Relaxed structures: Im-3m W(110) on P21/c La2Si2O7(011)

12 cells of W(110) on 1 of La2Si2O7(011), with [1-1-1] along [100]; the film is strained by +2.0% and −0.9% in the plane and −0.3% along its normal. The learned potential PET-MAD placed the film on the substrate, for up to three pairs of terminations. DFT then relaxed up to 6 Å on each side of the interface, with the rest of the substrate held and the rest of the film rigid, and the same atoms of each slab alone.

The interface (La24O84Si24W72), relaxed in r2SCAN+rVV10:
204
Lattice="5.4243 0 0 -0.0936 15.7818 0 0 0 48" pbc="T T F"
La 4.159 8.813 6.956
La 4.361 2.788 7.162
O 2.598 10.458 7.174
O 1.254 2.454 7.39
O -0.059 10.707 7.533
O 0.51 7.665 7.615
O 4.003 0.796 7.775
La 3.93 12.674 8.166
Si 1.398 10.665 8.267
O 2.923 4.249 8.361
O 0.158 4.462 8.432
O 3.037 7.548 8.48
Si 1.486 3.535 8.565
O 5.3 14.545 8.84
Si 1.482 7.847 8.906
O 1.75 12.05 8.998
Si 4.056 15.571 9.023
O 2.789 14.564 9.156
O 1.398 9.43 9.336
La 4.201 5.778 9.807
O 1.453 2.929 10.107
O 0.997 6.945 10.14
O 4.534 12.316 10.252
O 4.272 0.711 10.37
La 1.281 13.653 10.747
O 3.96 10.018 11.327
Si 1.524 3.777 11.494
O 2.748 4.847 11.493
O 3.736 7.356 11.58
Si 4.138 11.605 11.64
O 0.158 4.639 11.774
Si 4.211 0.273 11.921
Si 3.972 8.756 12.316
O 2.79 12.223 12.306
O -0.082 15.005 12.271
O 2.753 15.262 12.348
La 1.401 6.818 12.472
O -0.044 11.924 12.636
O 1.871 2.879 12.786
O 4.497 1.539 12.877
O 5.337 8.669 13.212
O 2.748 8.839 13.419
La 4.075 3.812 13.611
La 1.358 0.878 13.77
La 4.066 13.662 14.044
La 1.349 10.728 14.203
O 2.677 5.701 14.394
O 0.087 5.87 14.602
O 0.927 13.001 14.937
O 3.553 11.661 15.028
O 0.044 2.616 15.178
La 4.023 7.722 15.342
O 2.634 2.317 15.508
Si 1.452 5.784 15.497
O 2.578 15.059 15.466
O -0.011 15.317 15.543
Si 1.214 14.267 15.892
O 5.299 9.881 15.999
Si 1.278 2.92 16.19
O 1.738 7.153 16.297
Si 3.943 10.743 16.293
O 2.71 9.691 16.403
O 1.448 4.509 16.499
La 4.108 0.986 16.983
O 0.888 2.108 17.526
O 1.217 13.835 17.454
O 4.537 7.585 17.568
O 4.113 11.64 17.64
La 1.317 8.707 18.111
O 3.976 5.184 18.595
O 2.715 0.002 18.691
O 3.686 2.54 18.797
Si 1.388 14.732 18.801
Si 4.147 6.773 18.904
O 0.031 15.594 19.095
Si 4.117 11.208 19.202
Si 3.973 3.909 19.597
O 2.79 7.377 19.586
O 5.342 10.158 19.551
O 2.753 10.415 19.628
La 1.401 1.971 19.752
O 5.38 7.077 19.916
O 1.778 13.814 20.066
O 4.404 12.474 20.157
O 5.337 3.823 20.492
O 2.748 3.993 20.7
La 3.982 14.747 20.891
La 1.264 11.813 21.05
La 4.066 8.816 21.324
La 1.349 5.881 21.483
O 2.677 0.854 21.674
O 0.087 1.024 21.882
O 0.927 8.154 22.217
O 3.553 6.814 22.308
O -0.049 13.551 22.458
La 4.023 2.875 22.622
O 2.578 10.213 22.746
Si 1.452 0.953 22.758
O 0.009 10.419 22.847
O 2.529 13.3 22.753
Si 1.236 9.396 23.221
O 5.272 5.096 23.271
O 1.74 2.37 23.465
Si 1.188 13.889 23.463
O 2.736 4.834 23.601
Si 3.911 5.945 23.6
O 1.331 15.493 23.789
La 4.078 11.898 24.243
O 1.232 8.944 24.837
O 0.762 13.135 24.803
O 4.706 2.54 24.963
O 4.013 6.744 25.03
La 1.085 4.056 25.121
O 2.599 10.983 25.846
O 3.423 13.582 25.795
O 3.575 0.43 25.857
Si 1.324 10.055 26.083
O 0.016 10.971 26.139
Si 3.89 2.016 26.227
O 2.459 2.697 26.42
O 2.18 5.529 26.487
Si 3.685 6.022 26.516
Si 3.919 14.832 26.623
O 4.913 5.028 26.731
La 1.457 12.813 26.962
O 0.034 14.799 27.07
La 1.375 0.921 27.419
La 0.811 7.157 27.371
O 1.47 9.375 27.6
O 4.619 1.906 27.69
O 3.698 7.18 27.688
O 2.91 14.885 27.927
W 1.544 9.657 29.723
W 4.335 1.817 29.846
W 3.472 7.031 29.83
W 3.273 14.897 29.943
W 2.523 4.418 30.087
W 5.229 4.421 30.069
W 4.25 9.673 30.097
W 2.414 12.247 30.146
W 5.13 12.272 30.115
W 1.621 1.809 30.207
W 0.766 7.015 30.198
W 0.532 14.895 30.156
W 5.194 0.448 32.225
W 2.533 0.459 32.238
W 0.671 3.092 32.239
W 3.421 3.094 32.234
W 1.637 5.718 32.241
W 4.315 5.717 32.223
W 2.486 8.351 32.218
W 5.186 8.366 32.209
W 3.316 10.946 32.213
W 0.623 10.965 32.242
W 1.525 13.614 32.247
W 4.228 13.593 32.268
W 1.6 1.772 34.461
W 4.314 1.774 34.469
W 2.499 4.401 34.463
W 5.214 4.413 34.461
W 0.674 7.034 34.462
W 3.391 7.038 34.454
W 1.555 9.657 34.454
W 4.267 9.655 34.465
W 2.434 12.283 34.473
W 5.144 12.283 34.459
W 0.618 14.925 34.463
W 3.327 14.922 34.467
W 2.515 0.455 36.691
W 5.227 0.455 36.691
W 0.691 3.086 36.691
W 3.403 3.086 36.691
W 1.58 5.716 36.691
W 4.292 5.716 36.691
W 2.468 8.346 36.691
W 5.18 8.346 36.691
W 0.644 10.977 36.691
W 3.357 10.977 36.691
W 1.533 13.607 36.691
W 4.245 13.607 36.691
W 1.605 1.769 38.911
W 4.317 1.769 38.911
W 2.493 4.399 38.911
W 5.206 4.399 38.911
W 0.67 7.03 38.911
W 3.382 7.03 38.911
W 1.558 9.66 38.911
W 4.27 9.66 38.911
W 2.447 12.29 38.911
W 5.159 12.29 38.911
W 0.623 14.921 38.911
W 3.335 14.921 38.911
W 2.517 0.45 41.053
W 5.229 0.45 41.053
W 0.693 3.081 41.053
W 3.405 3.081 41.053
W 1.582 5.711 41.053
W 4.294 5.711 41.053
W 2.47 8.341 41.053
W 5.182 8.341 41.053
W 0.646 10.972 41.053
W 3.358 10.972 41.053
W 1.535 13.602 41.053
W 4.247 13.602 41.053

The strained slab of Im-3m W(110) alone (W72), relaxed in r2SCAN+rVV10:
72
Lattice="5.4243 0 0 -0.0936 15.7818 0 0 0 24" pbc="T T F"
W 1.609 1.776 6.502
W 4.321 1.776 6.503
W 2.497 4.407 6.503
W 5.21 4.407 6.503
W 0.674 7.037 6.503
W 3.386 7.037 6.503
W 1.562 9.667 6.503
W 4.275 9.668 6.503
W 2.451 12.298 6.503
W 5.163 12.297 6.503
W 0.628 14.928 6.503
W 3.339 14.928 6.503
W 2.519 0.463 8.651
W 5.232 0.462 8.651
W 0.696 3.093 8.651
W 3.408 3.093 8.651
W 1.584 5.723 8.651
W 4.296 5.723 8.651
W 2.473 8.353 8.651
W 5.185 8.353 8.651
W 0.649 10.984 8.651
W 3.361 10.984 8.651
W 1.537 13.614 8.651
W 4.25 13.614 8.651
W 1.607 1.778 10.887
W 4.319 1.778 10.887
W 2.496 4.408 10.887
W 5.208 4.408 10.887
W 0.672 7.039 10.887
W 3.384 7.039 10.887
W 1.56 9.669 10.887
W 4.273 9.669 10.887
W 2.449 12.299 10.887
W 5.161 12.299 10.887
W 0.625 14.929 10.887
W 3.337 14.929 10.887
W 2.519 0.463 13.115
W 5.231 0.463 13.115
W 0.695 3.094 13.115
W 3.407 3.094 13.115
W 1.584 5.724 13.115
W 4.296 5.724 13.115
W 2.472 8.354 13.115
W 5.184 8.354 13.115
W 0.648 10.984 13.115
W 3.361 10.984 13.115
W 1.537 13.615 13.115
W 4.249 13.615 13.115
W 1.609 1.777 15.336
W 4.321 1.777 15.336
W 2.497 4.407 15.336
W 5.209 4.407 15.336
W 0.674 7.038 15.336
W 3.386 7.038 15.336
W 1.562 9.668 15.336
W 4.274 9.668 15.336
W 2.45 12.298 15.336
W 5.163 12.298 15.336
W 0.627 14.929 15.336
W 3.339 14.929 15.336
W 2.521 0.458 17.477
W 5.233 0.458 17.477
W 0.697 3.088 17.477
W 3.409 3.088 17.477
W 1.585 5.719 17.477
W 4.298 5.719 17.477
W 2.474 8.349 17.477
W 5.186 8.349 17.477
W 0.65 10.979 17.477
W 3.362 10.979 17.477
W 1.539 13.61 17.477
W 4.251 13.61 17.477
